Relaxed point defects in NiNaO2 (C2/m)

Each is one defect in a periodic cell, named by the atoms that it adds and removes. Nearby atoms may have rearranged, and its site needn't be the most stable one. Unless it was free, the lattice is the bulk crystal's, which may come from another functional.

One Ni vacancy (Na24Ni23O48), relaxed in r2SCAN+U:
95
Lattice="-3.3653 8.4934 -5.1936 -3.3653 -8.4934 -5.1936 -3.9467 0 10.4214" pbc="T T T"
O -4.139 -4.242 -6.205
O -4.125 -1.396 -6.226
O -6.782 0.003 -6.221
O -4.118 1.421 -6.221
O -4.132 4.263 -6.196
Ni -3.388 -5.682 -5.17
Ni -3.366 -2.826 -5.196
Ni -6.031 -1.411 -5.198
Ni -6.031 1.417 -5.191
O -5.299 -2.831 -4.152
O -5.286 0.002 -4.159
O -5.292 2.84 -4.153
O -5.349 -5.679 -4.145
O -7.971 -1.418 -4.144
O -7.971 1.415 -4.138
O -5.31 5.689 -4.143
Na -4.292 -7.112 -2.687
Na -4.244 7.142 -2.719
Na -4.344 -4.278 -2.605
Na -1.72 -2.859 -2.63
Na -7.038 -2.833 -2.605
Na -4.353 -1.422 -2.61
Na -7.01 0.01 -2.611
Na -4.323 1.425 -2.619
Na -7.042 2.809 -2.562
Na -1.711 2.875 -2.622
Na -4.354 4.269 -2.593
Na -1.66 0.002 -2.535
O -3.424 -5.657 -1.006
O -6.086 -4.249 -1.006
O -3.432 -2.831 -1.018
O -8.611 -0.027 -1.024
O -3.385 -0.011 -1.032
O -6.023 1.401 -1.021
O -1.048 1.532 -0.95
O -3.419 2.835 -1.02
O -6.091 4.244 -1.02
O -3.418 5.67 -1.032
O -1.027 -1.535 -0.948
O -6.209 -1.425 -0.939
Ni -5.337 -5.673 0.024
Ni -8.002 -4.251 0.027
Ni -2.672 -4.242 0.013
Ni -5.336 -2.847 0.015
Ni -8.008 -1.429 0.032
Ni -2.647 -1.42 -0.005
Ni -5.312 0 -0.003
Ni -2.654 1.417 -0.006
Ni -5.321 2.832 -0.004
Ni -2.67 4.25 -0.002
Ni -5.345 5.666 0.013
Ni -5.339 8.491 0.021
Ni -8.079 1.393 0.071
O -4.584 -4.242 1.044
O -7.229 -2.844 1.047
O -9.628 -1.538 0.98
O -4.46 -1.417 0.955
O -4.441 1.403 0.956
O -7.238 2.813 1.037
O -4.604 4.238 1.037
O -7.258 -5.669 1.06
O -7.231 -0.037 1.057
O -2.077 -0.006 1.055
O -9.837 1.577 1.119
O -7.26 5.662 1.057
Na -9.026 0.034 2.54
Na -6.328 -4.272 2.642
Na -3.642 -2.831 2.634
Na -6.33 -1.428 2.641
Na -6.332 1.414 2.62
Na -3.654 2.827 2.63
Na -6.336 4.255 2.615
Na -8.948 -2.854 2.663
Na -3.657 -0.005 2.66
Na -8.966 2.878 2.662
Na -6.398 7.115 2.728
Na -6.42 -7.128 2.773
O -5.411 -5.67 4.183
O -5.387 -2.829 4.188
O -2.706 -1.413 4.177
O -5.387 0.002 4.187
O -2.712 1.416 4.185
O -5.385 2.833 4.186
O -5.36 5.672 4.177
Ni -4.655 -4.259 5.222
Ni -4.648 -1.417 5.231
Ni -7.312 0.006 5.224
Ni -4.645 1.412 5.23
Ni -7.308 2.84 5.226
Ni -7.302 5.687 5.226
O -6.551 -4.233 6.244
O -6.55 1.419 6.25
O -6.538 4.259 6.232
O -6.557 -1.399 6.257
O -3.898 -0.001 6.266
